Crystal record: In3CuS3Te2 (P-62m)

In3CuS3Te2 was modelled from Sc3CuS3Se2 (P-62m; itself a randomly generated crystal) by replacing Se by Te, then replacing Sc by In.

How was it computed?
PBE: plane-wave DFT (GPAW), gave the structure
PET-OMAD-S: machine-learned potential, relaxed for itself
LDA: plane-wave DFT (VASP), relaxed for itself

Computing times, on virtual CPUs of a shared server
Method | k-points | One run
PBE (GPAW) | 4×4×8 | 3.1 min on 2 CPUs
LDA (VASP) | 4×4×8 | not given
PET-OMAD-S | n/a | under 1 s on 1 CPU
One run is the wall time to compute the 9-atom cell from scratch, at fixed geometry with those k-points, plus any analysis of its bands, orbitals and charges, which differs between methods.

A machine-learned potential finds that this structure, once disturbed, distorts and gains at least 44 meV per atom. The density of states is a broadened average over interpolated bands, and can be 20% or more from the value at the Fermi level itself. The formation energy's elemental references include the S8 molecule.

What does the calculation predict?
Property | PBE | PET-OMAD-S | LDA
Formation energy (eV/atom) | −0.207 | −0.147 | −0.168
Volume per atom (Å³) | 34.50 | 32.88 | 31.94
Density of states at E_F (states/eV per atom) | 0.31 | n/a | 0.28
Highest phonon at Γ (cm⁻¹) | 348 | 369 | n/a

It has no band gap in PBE.

What is known of its stability?
At 0 K, PBE finds it unstable, with imaginary vibration at the zone centre (down to 64i cm⁻¹).

Where are the atoms?
Hexagonal, P-62m (No. 189), with a = 9.355 Å, c = 4.098 Å
S 3g (0, 0.2364, 1/2)
In 3f (0, 0.3874, 0)
Cu 1b (0, 0, 1/2)
Te 2c (1/3, 2/3, 0)